Relaxed structures from a DFT study of interstitial H near the interface of nitrided SiO2 on 4H-SiC(11-20)

They can include metastable forms and reference structures, such as a clean host or a free molecule. Learned potentials proposed many of the starting structures, and made any amorphous part.

A periodic cell (C68H5N12O60Si107, charge -1), relaxed in r2SCAN:
252
Lattice="10.6618 0 0 0 10.0772 0 0.2082 1.0451 27.3764" pbc="T T T"
Si 2.614 0.16 0.605
Si 8.003 0.335 0.62
C 2.705 2.117 0.566
Si 0.933 2.864 0.632
Si 9.944 5.358 0.675
Si 6.156 7.773 0.677
C 6.241 9.673 0.685
Si 6.243 2.83 0.791
Si 4.563 5.278 0.784
Si 0.93 7.817 0.771
N 0.988 9.583 0.85
N 7.803 2.115 0.934
N 0.869 4.621 0.863
N 6.18 4.581 0.911
N 10.019 7.095 0.911
N 4.574 7.016 0.957
C 0.017 2.108 2.127
C 8.914 4.644 2.118
C 7.18 7.154 2.143
Si 8.954 7.781 2.143
C 3.586 9.646 2.142
C 8.938 9.678 2.115
Si 0.045 0.219 2.151
Si 5.347 0.248 2.185
Si 3.558 2.731 2.204
Si 8.877 2.748 2.156
C 3.56 4.624 2.231
Si 1.802 5.258 2.208
Si 7.145 5.269 2.187
C 1.852 7.138 2.237
Si 3.616 7.739 2.228
C 5.313 2.13 2.255
Si 2.691 0.205 3.708
Si 8.047 0.232 3.697
C 2.666 2.104 3.732
C 8.043 2.133 3.75
Si 0.891 2.737 3.713
Si 9.797 5.269 3.712
C 9.801 7.17 3.739
Si 0.926 7.779 3.75
Si 6.28 7.783 3.716
C 0.909 9.673 3.737
C 6.264 9.675 3.718
Si 6.25 2.751 3.755
C 0.91 4.63 3.751
C 6.266 4.646 3.76
Si 4.476 5.262 3.759
C 4.498 7.162 3.782
Si 5.376 0.226 5.258
Si 10.698 0.227 5.271
C 5.36 2.122 5.289
C 10.69 2.121 5.276
Si 3.578 2.739 5.269
Si 8.917 2.748 5.279
C 3.584 4.629 5.293
C 8.919 4.638 5.271
Si 1.806 5.261 5.279
Si 7.145 5.272 5.281
C 1.82 7.159 5.289
C 7.155 7.166 5.272
Si 3.6 7.785 5.291
Si 8.928 7.788 5.269
C 3.593 9.675 5.266
C 8.922 9.677 5.262
C 2.698 2.123 6.822
C 8.03 2.127 6.827
Si 0.921 2.746 6.809
Si 6.252 2.751 6.816
C 0.924 4.635 6.823
C 6.257 4.64 6.825
Si 4.479 5.267 6.82
Si 9.812 5.27 6.806
C 4.487 7.163 6.832
C 9.818 7.165 6.815
Si 0.932 7.787 6.814
Si 6.263 7.789 6.803
C 0.928 9.676 6.823
C 6.259 9.677 6.807
Si 2.704 10.307 6.808
Si 8.037 10.309 6.802
C 7.157 7.167 8.342
Si 8.933 7.789 8.344
Si 5.373 10.312 8.339
C 5.365 2.129 8.354
C 10.698 2.125 8.357
Si 8.921 2.75 8.359
Si 3.589 2.751 8.358
C 3.592 4.64 8.361
C 8.924 4.639 8.354
Si 1.815 5.269 8.352
Si 7.15 5.274 8.35
C 1.825 7.165 8.351
Si 3.601 7.791 8.359
C 3.595 9.681 8.357
C 8.929 9.679 8.351
Si 10.705 10.309 8.362
C 2.7 2.129 9.912
C 8.031 2.13 9.908
Si 0.92 2.747 9.896
Si 6.254 2.757 9.883
C 0.927 4.636 9.893
C 6.262 4.646 9.893
Si 4.487 5.275 9.889
Si 9.812 5.268 9.89
C 4.5 7.172 9.9
C 9.828 7.165 9.882
Si 0.945 7.788 9.883
Si 6.276 7.795 9.875
C 0.936 9.678 9.918
C 6.268 9.683 9.873
Si 2.712 10.31 9.901
Si 8.046 10.312 9.889
C 5.373 2.144 11.419
C 10.695 2.125 11.438
Si 3.584 2.761 11.45
C 8.916 4.636 11.441
C 3.611 4.653 11.43
Si 1.824 5.263 11.42
Si 7.143 5.282 11.426
C 1.842 7.171 11.409
C 7.171 7.178 11.408
Si 3.623 7.795 11.441
Si 8.958 7.795 11.415
C 8.933 9.687 11.436
Si 5.392 10.319 11.404
Si 8.911 2.742 11.456
C 3.604 9.692 11.45
Si 10.71 10.304 11.468
C 9.884 7.168 12.949
C 6.289 9.691 12.943
C 2.66 2.143 13.036
C 8.013 2.124 13.038
Si 0.884 2.72 13.004
Si 6.244 2.769 12.973
C 0.925 4.623 12.97
C 6.261 4.659 13.006
Si 4.476 5.288 12.988
Si 9.838 5.281 12.951
C 4.549 7.171 13.008
Si 0.992 7.787 12.965
Si 6.315 7.796 12.964
Si 2.702 10.336 12.998
Si 8.068 10.296 13.006
C 0.948 9.675 13.072
N 2.012 7.106 14.233
N 10.571 2.005 14.321
N 5.219 2.142 14.253
N 3.488 4.626 14.305
N 7.322 7.14 14.264
N 9.014 9.579 14.346
Si 1.878 5.37 14.402
Si 8.936 7.818 14.428
Si 5.346 10.455 14.363
Si 8.987 2.764 14.533
Si 3.638 2.874 14.465
C 8.994 4.668 14.543
Si 7.238 5.381 14.45
Si 3.588 7.823 14.472
C 3.648 9.688 14.475
Si 10.605 10.329 14.563
H 3.139 10.043 15.381
O 6.361 10.113 15.562
O 0.917 5.153 15.72
O 9.645 7.113 15.737
H 8.409 2.271 15.802
O 6.444 4.938 15.784
Si 9.978 5.502 15.914
O 4.191 7.334 15.898
O 3.141 2.533 15.996
O 0.479 9.908 16.074
O 4.153 4.701 17.119
Si 6.425 10.033 17.146
Si 5.737 5.066 17.213
Si 3.34 3.336 17.413
O 9.552 5.07 17.412
Si 4.654 7.617 17.42
O 5.168 9.136 17.614
O 7.815 9.37 17.562
O 6.425 1.439 17.731
O 5.854 6.581 17.747
Si 0.582 9.999 17.712
O 0.411 1.472 18.105
O 1.912 3.6 18.088
O 6.418 4.018 18.221
O 2.015 9.495 18.281
O 3.44 7.368 18.45
O 4.237 2.516 18.493
O 10.127 9.158 18.544
Si 5.848 2.582 18.689
Si 0.955 2.679 19.02
Si 9.893 5.049 18.996
Si 8.573 9.316 18.987
O 0.467 6.058 19.313
O 10.33 3.556 19.441
Si 2.798 8.547 19.355
O 7.932 8.063 19.769
O 8.638 5.537 19.898
O 8.327 10.642 19.892
O 4.021 9.286 20.098
O 6.344 2.357 20.185
O 1.821 2.16 20.273
O 1.813 7.949 20.486
Si 0.7 6.817 20.735
Si 8.467 6.914 20.766
Si 7.275 1.256 20.928
O 9.943 7.441 21.21
O 6.231 10.191 21.417
Si 4.651 9.814 21.498
Si 2.396 1.836 21.741
O 3.816 1.089 21.775
O 1.101 5.762 21.896
O 8.13 2.053 22.04
O 7.502 6.71 22.023
O 1.252 0.943 22.467
O 2.676 3.176 22.608
O 9.706 4.227 22.556
O 4.449 8.695 22.625
O 7.019 4.296 22.844
Si 8.357 3.376 22.964
Si 0.217 5.207 23.148
Si 6.891 5.865 23.286
O 5.391 6.418 23.592
Si 5.12 8.013 23.95
O 10.259 6.417 23.983
Si 1.043 10.843 24.069
Si 2.337 3.395 24.178
O 1.207 4.527 24.218
O 6.548 8.638 24.229
O 10.149 10.8 24.401
O 8.639 2.9 24.48
O 7.786 5.939 24.631
O 1.89 9.573 24.553
O 1.704 2.052 24.804
O 7.585 10.647 24.971
Si 8.909 1.452 25.149
O 3.611 3.763 25.08
Si 9.142 6.68 25.115
O 8.941 8.255 25.1
O 4.048 8.271 25.161
Si 7.58 9.068 25.522
Si 2.864 9.17 25.78
Si 4.029 3.987 26.621
O 9.562 6.079 26.572
O 6.646 8.184 26.596
O 3.382 10.501 26.625
O 9.229 1.608 26.722
O 5.573 3.459 26.837
H 0.41 3.614 26.768
O 1.913 8.351 26.812
O 4.082 5.611 26.858
H 8.321 9.585 26.867
H 5.899 11.058 27.176

A periodic cell (C68H5N12O60Si107, charge -1), relaxed in r2SCAN:
252
Lattice="10.6618 0 0 0 10.0772 0 0.2082 1.0451 27.3764" pbc="T T T"
Si 2.655 0.159 0.597
C 2.752 2.112 0.579
Si 10.047 5.341 0.615
Si 8.017 0.39 0.706
Si 0.99 2.868 0.653
Si 6.172 7.83 0.663
C 6.302 9.701 0.717
Si 6.27 2.839 0.771
Si 4.591 5.276 0.789
Si 0.961 7.822 0.769
N 7.862 2.141 0.901
N 0.961 4.606 0.923
N 6.196 4.578 0.915
N 4.621 7.022 0.932
N 10.047 7.105 0.885
N 1.026 9.59 0.854
C 0.059 2.111 2.141
C 8.969 4.655 2.087
C 7.216 7.164 2.103
Si 9 7.774 2.14
C 3.632 9.648 2.137
C 8.978 9.685 2.136
Si 0.089 0.225 2.163
Si 5.386 0.259 2.206
Si 3.604 2.735 2.208
Si 8.931 2.77 2.155
C 3.611 4.629 2.248
Si 1.86 5.259 2.241
Si 7.195 5.276 2.156
C 1.892 7.142 2.236
Si 3.657 7.742 2.219
C 5.364 2.136 2.251
Si 2.731 0.209 3.708
Si 8.088 0.237 3.715
C 2.709 2.108 3.734
C 8.084 2.141 3.742
Si 0.933 2.743 3.723
Si 9.839 5.271 3.701
C 9.841 7.174 3.736
Si 6.319 7.788 3.706
C 0.951 9.676 3.743
C 6.305 9.68 3.727
Si 6.294 2.764 3.753
C 0.953 4.635 3.772
C 6.319 4.657 3.751
Si 4.528 5.265 3.764
C 4.539 7.167 3.775
Si 0.969 7.783 3.751
Si 0.075 0.232 5.277
Si 5.412 0.232 5.264
C 0.066 2.125 5.28
C 5.4 2.129 5.285
Si 3.617 2.745 5.272
Si 8.956 2.754 5.278
C 3.626 4.635 5.296
C 8.959 4.644 5.266
Si 1.844 5.266 5.292
Si 7.187 5.276 5.278
C 1.857 7.164 5.292
C 7.192 7.171 5.264
Si 3.638 7.79 5.289
Si 8.966 7.792 5.269
C 3.63 9.679 5.266
C 8.96 9.681 5.27
C 2.732 2.128 6.822
C 8.064 2.132 6.824
Si 0.955 2.751 6.815
Si 6.287 2.757 6.816
C 0.959 4.64 6.832
C 6.293 4.646 6.824
Si 4.514 5.272 6.824
Si 9.847 5.274 6.807
C 4.52 7.168 6.832
C 9.851 7.169 6.816
Si 0.966 7.791 6.818
Si 6.297 7.794 6.801
C 0.962 9.68 6.827
C 6.293 9.682 6.81
Si 2.738 10.311 6.81
Si 8.071 10.314 6.807
C 7.186 7.172 8.342
Si 8.962 7.794 8.346
Si 5.403 10.317 8.342
C 0.066 2.129 8.36
C 5.396 2.134 8.352
Si 3.619 2.756 8.361
Si 8.951 2.755 8.36
C 3.622 4.645 8.365
C 8.955 4.644 8.355
Si 1.845 5.274 8.36
Si 7.18 5.278 8.353
C 1.854 7.169 8.355
Si 3.63 7.795 8.362
C 3.625 9.685 8.359
C 8.959 9.683 8.353
Si 0.073 10.313 8.365
C 2.725 2.133 9.912
C 8.057 2.134 9.906
Si 0.945 2.751 9.9
Si 6.28 2.762 9.885
C 0.953 4.641 9.899
C 6.288 4.651 9.895
Si 4.513 5.279 9.895
Si 9.838 5.273 9.895
C 4.524 7.177 9.906
C 9.853 7.169 9.885
Si 0.97 7.792 9.887
Si 6.301 7.799 9.878
C 0.961 9.682 9.921
C 6.292 9.687 9.876
Si 2.737 10.314 9.904
Si 8.07 10.317 9.891
C 5.395 2.148 11.419
C 10.716 2.128 11.439
C 8.937 4.641 11.445
C 3.632 4.657 11.435
Si 1.845 5.267 11.428
Si 7.164 5.285 11.433
C 1.862 7.174 11.414
C 7.19 7.182 11.412
Si 3.644 7.799 11.448
Si 8.978 7.799 11.418
C 8.952 9.691 11.436
Si 5.411 10.323 11.405
Si 8.932 2.746 11.458
Si 3.605 2.765 11.453
C 3.623 9.696 11.453
Si 10.73 10.308 11.47
C 6.303 9.694 12.945
C 2.677 2.146 13.036
C 8.03 2.128 13.038
Si 0.901 2.723 13.008
Si 6.262 2.773 12.976
C 0.941 4.626 12.976
C 6.278 4.662 13.012
Si 4.493 5.291 12.996
Si 9.854 5.284 12.959
C 4.565 7.174 13.02
C 9.899 7.172 12.952
Si 1.006 7.79 12.968
Si 6.331 7.799 12.97
Si 2.715 10.339 13
Si 8.08 10.3 13.003
C 0.96 9.679 13.075
N 2.023 7.108 14.234
N 10.584 2.008 14.321
N 5.233 2.144 14.252
N 3.502 4.628 14.309
N 7.335 7.141 14.27
N 9.018 9.582 14.339
Si 1.892 5.373 14.409
Si 8.947 7.821 14.43
Si 5.355 10.457 14.363
Si 9.001 2.769 14.537
Si 3.652 2.876 14.469
Si 7.248 5.383 14.465
Si 3.596 7.826 14.485
C 3.657 9.691 14.477
C 9.007 4.673 14.553
Si 10.605 10.332 14.561
H 3.151 10.049 15.384
O 6.351 10.106 15.572
O 0.93 5.159 15.726
O 9.659 7.12 15.739
H 8.421 2.269 15.802
O 6.448 4.943 15.798
Si 9.992 5.51 15.927
O 4.16 7.337 15.927
O 3.15 2.526 15.994
O 0.435 9.903 16.077
O 4.139 4.692 17.121
Si 5.723 5.061 17.223
Si 6.392 10.03 17.157
Si 3.324 3.328 17.416
O 9.566 5.091 17.425
Si 4.627 7.612 17.452
O 5.138 9.134 17.628
O 7.781 9.368 17.568
O 6.394 1.438 17.738
Si 0.515 9.967 17.716
O 5.832 6.575 17.759
O 0.388 1.439 18.13
O 1.882 3.574 18.069
O 6.398 4.011 18.236
O 1.937 9.41 18.239
O 4.213 2.518 18.51
O 3.433 7.35 18.503
O 10.062 9.138 18.561
Si 5.824 2.576 18.707
Si 0.929 2.665 19.018
Si 9.875 5.038 19.018
Si 8.507 9.278 19.007
O 10.295 3.532 19.428
O 0.443 6.03 19.389
Si 2.715 8.524 19.36
O 7.825 8.015 19.741
O 8.601 5.508 19.9
O 8.253 10.583 19.94
O 3.886 9.394 20.046
O 6.315 2.338 20.204
O 1.801 2.183 20.281
O 1.751 7.938 20.516
Si 0.608 6.832 20.804
Si 8.378 6.886 20.758
Si 7.199 1.209 20.965
O 9.833 7.489 21.178
O 6.115 10.162 21.424
Si 4.522 9.835 21.465
O 3.754 1.125 21.835
Si 2.334 1.883 21.768
O 0.926 5.83 22.023
O 7.394 6.637 21.988
O 8.046 1.961 22.114
O 1.189 0.974 22.472
O 4.224 8.632 22.496
O 2.58 3.225 22.638
O 9.672 4.097 22.629
O 6.961 4.219 22.844
Si 8.296 3.305 23.018
Si 10.693 5.24 23.274
Si 6.781 5.793 23.259
O 5.222 6.319 23.445
Si 4.899 7.892 23.769
O 6.351 8.55 23.937
O 9.869 6.332 24.041
Si 0.988 10.874 24.07
Si 2.233 3.461 24.208
O 1.135 4.616 24.286
O 10.091 10.755 24.384
O 8.528 2.819 24.558
O 1.868 9.626 24.559
O 7.527 5.932 24.661
O 1.588 2.105 24.815
O 7.5 10.56 24.902
Si 8.835 1.345 25.137
O 3.544 3.768 25.099
O 3.98 8.23 25.078
O 8.804 8.275 25.054
Si 7.369 8.963 25.105
Si 8.873 6.629 25.419
Si 2.853 9.178 25.755
O 10.073 5.981 26.444
O 6.644 8.574 26.491
Si 4.037 3.991 26.616
O 3.412 10.493 26.609
O 9.117 1.287 26.73
H 8.057 6.764 26.691
O 5.59 3.465 26.823
H 0.459 3.596 26.8
O 1.94 8.356 26.81
O 4.108 5.615 26.863
H 5.975 11.096 27.202

A periodic cell (C68H5N12O60Si107, charge +1), relaxed in r2SCAN:
252
Lattice="10.6618 0 0 0 10.0772 0 0.2082 1.0451 27.3764" pbc="T T T"
Si 2.626 0.186 0.614
C 2.716 2.147 0.563
Si 8.007 0.414 0.746
Si 0.94 2.896 0.651
Si 9.945 5.404 0.703
Si 6.186 7.833 0.724
C 6.295 9.705 0.709
Si 6.262 2.868 0.79
Si 4.58 5.303 0.786
Si 0.924 7.858 0.786
N 7.849 2.166 0.909
N 6.206 4.622 0.898
N 0.869 4.659 0.856
N 4.612 7.055 0.908
N 9.998 7.153 0.905
N 0.996 9.621 0.856
C 0.034 2.142 2.14
C 8.925 4.682 2.13
C 3.611 9.674 2.134
Si 0.068 0.253 2.183
Si 5.368 0.278 2.211
C 5.341 2.161 2.248
Si 3.577 2.761 2.213
Si 8.904 2.791 2.185
C 3.576 4.657 2.224
Si 1.812 5.288 2.213
Si 7.155 5.299 2.206
C 1.866 7.168 2.226
C 7.196 7.186 2.157
Si 3.637 7.768 2.218
Si 8.97 7.814 2.193
C 8.955 9.715 2.167
Si 2.712 0.233 3.722
Si 8.061 0.263 3.747
C 2.687 2.132 3.733
Si 0.912 2.767 3.734
Si 9.815 5.297 3.738
Si 6.289 7.813 3.743
C 0.931 9.701 3.748
C 6.278 9.705 3.736
C 8.057 2.165 3.756
Si 6.264 2.782 3.772
C 0.928 4.659 3.754
C 6.277 4.675 3.764
Si 4.487 5.289 3.772
C 4.509 7.19 3.772
C 9.822 7.198 3.757
Si 0.949 7.808 3.766
Si 0.053 0.253 5.294
Si 5.387 0.253 5.283
C 0.044 2.147 5.283
C 5.375 2.148 5.295
Si 3.594 2.765 5.285
Si 8.932 2.775 5.298
C 3.597 4.654 5.297
C 8.932 4.665 5.281
Si 1.82 5.287 5.295
Si 7.157 5.297 5.299
C 1.834 7.184 5.296
C 7.168 7.191 5.283
Si 3.612 7.811 5.301
Si 8.942 7.814 5.296
C 3.607 9.699 5.272
C 8.938 9.703 5.286
C 2.711 2.146 6.829
C 8.042 2.151 6.836
Si 0.934 2.77 6.827
Si 6.265 2.774 6.833
C 0.935 4.658 6.832
C 6.268 4.663 6.834
Si 4.49 5.29 6.835
Si 9.824 5.293 6.826
C 4.497 7.186 6.837
C 9.829 7.187 6.83
Si 0.944 7.81 6.832
Si 6.273 7.813 6.823
C 0.941 9.699 6.835
C 6.271 9.701 6.822
Si 2.716 10.33 6.824
Si 8.049 10.333 6.829
C 5.376 2.15 8.364
C 10.709 2.145 8.368
Si 3.6 2.772 8.373
Si 8.932 2.77 8.376
C 3.601 4.66 8.371
C 8.933 4.659 8.366
Si 1.825 5.29 8.368
Si 7.159 5.294 8.368
C 1.834 7.185 8.363
C 7.165 7.188 8.356
Si 3.609 7.811 8.375
Si 8.941 7.81 8.365
C 3.605 9.701 8.368
C 8.939 9.699 8.368
Si 5.382 10.333 8.359
Si 10.715 10.329 8.38
C 2.708 2.147 9.922
C 8.039 2.147 9.919
Si 0.929 2.765 9.911
Si 6.262 2.775 9.899
C 0.934 4.654 9.905
C 6.269 4.663 9.905
Si 4.494 5.293 9.905
Si 9.82 5.286 9.905
C 4.505 7.19 9.915
C 9.835 7.182 9.898
Si 0.951 7.806 9.9
Si 6.282 7.813 9.894
C 0.943 9.695 9.931
C 6.274 9.7 9.891
Si 2.719 10.328 9.917
Si 8.052 10.33 9.907
C 5.379 2.158 11.434
C 3.616 4.668 11.445
Si 1.83 5.278 11.435
Si 7.147 5.297 11.442
C 1.846 7.185 11.426
C 7.173 7.193 11.426
Si 8.961 7.81 11.432
Si 5.395 10.334 11.422
C 10.701 2.139 11.451
Si 3.59 2.776 11.463
Si 8.917 2.757 11.468
C 8.92 4.651 11.452
Si 3.626 7.81 11.459
C 3.608 9.707 11.466
C 8.937 9.702 11.451
Si 10.714 10.319 11.481
C 8.017 2.135 13.05
C 2.664 2.154 13.049
Si 0.888 2.731 13.018
Si 6.248 2.78 12.988
C 0.928 4.635 12.985
C 6.262 4.67 13.023
Si 4.478 5.301 13.005
Si 9.842 5.293 12.959
C 4.55 7.183 13.033
C 9.885 7.18 12.967
Si 0.993 7.798 12.98
Si 6.315 7.808 12.983
C 6.29 9.703 12.966
Si 2.704 10.347 13.013
Si 8.066 10.308 13.016
C 0.949 9.686 13.086
N 10.574 2.012 14.338
N 5.225 2.151 14.273
N 3.491 4.636 14.326
N 2.009 7.116 14.254
N 7.319 7.148 14.287
Si 1.88 5.379 14.416
Si 8.932 7.826 14.442
N 9.005 9.589 14.361
Si 5.345 10.465 14.382
Si 8.988 2.772 14.542
Si 3.642 2.883 14.471
C 8.994 4.675 14.547
Si 7.239 5.389 14.462
Si 3.583 7.834 14.494
C 3.647 9.698 14.495
Si 10.593 10.337 14.561
H 3.135 10.059 15.398
O 6.337 10.114 15.607
O 0.916 5.161 15.742
H 8.41 2.284 15.815
O 6.461 4.934 15.811
O 9.636 7.117 15.762
Si 9.976 5.507 15.902
O 4.157 7.347 15.946
O 3.144 2.535 16.008
O 0.432 9.893 16.088
O 4.157 4.706 17.152
Si 5.745 5.063 17.228
Si 6.398 10.024 17.183
Si 3.342 3.338 17.411
O 9.533 5.052 17.406
Si 4.656 7.609 17.451
O 7.773 9.331 17.624
O 5.145 9.133 17.68
Si 0.531 9.964 17.707
O 6.433 1.418 17.803
O 5.861 6.578 17.774
O 0.409 1.434 18.136
O 1.907 3.595 18.096
O 6.414 4.015 18.259
O 1.949 9.41 18.266
O 4.224 2.517 18.514
O 3.48 7.35 18.542
O 10.094 9.149 18.608
Si 5.833 2.581 18.716
Si 0.955 2.659 19.002
Si 9.852 4.988 18.971
Si 8.537 9.297 19.033
O 0.448 5.996 19.321
Si 2.769 8.543 19.35
O 10.326 3.524 19.458
O 8.621 5.473 19.914
O 7.96 8.03 19.855
O 8.264 10.598 19.972
O 3.877 9.423 20.114
O 6.301 2.355 20.236
O 1.827 2.189 20.284
O 1.807 7.893 20.521
Si 0.652 6.82 20.67
Si 8.426 6.826 20.795
Si 7.193 1.225 20.971
O 9.929 7.272 21.325
Si 4.539 9.845 21.522
O 6.127 10.178 21.476
Si 2.336 1.869 21.763
H 1.855 5.056 21.835
O 3.752 1.125 21.929
O 1.082 5.656 21.931
O 7.454 6.608 22.046
O 8.038 1.98 22.138
O 1.17 0.996 22.474
O 2.547 3.276 22.601
O 4.277 8.624 22.551
O 9.638 4.144 22.659
O 6.959 4.228 22.977
Si 8.27 3.278 23.07
Si 10.743 5.129 23.292
Si 6.811 5.812 23.32
O 5.278 6.338 23.556
Si 4.926 7.92 23.856
O 10.165 6.421 23.985
O 6.386 8.557 24.049
Si 1.012 10.843 24.073
Si 2.311 3.406 24.226
O 1.183 4.563 24.29
O 10.123 10.752 24.432
O 1.899 9.591 24.521
O 8.589 2.818 24.589
O 7.686 6.007 24.675
O 1.657 2.064 24.805
O 8.867 8.305 25.043
O 7.543 10.564 25.001
O 3.603 3.776 25.081
O 3.995 8.244 25.144
Si 8.886 1.353 25.214
Si 9.068 6.713 25.152
Si 7.407 8.978 25.205
Si 2.836 9.192 25.788
Si 4.042 4.011 26.636
O 9.537 6.151 26.582
O 6.889 8.426 26.619
O 3.377 10.516 26.611
O 9.163 1.319 26.79
O 5.594 3.491 26.827
H 0.406 3.63 26.788
O 4.107 5.639 26.843
O 1.867 8.384 26.796
H 5.962 11.101 27.198
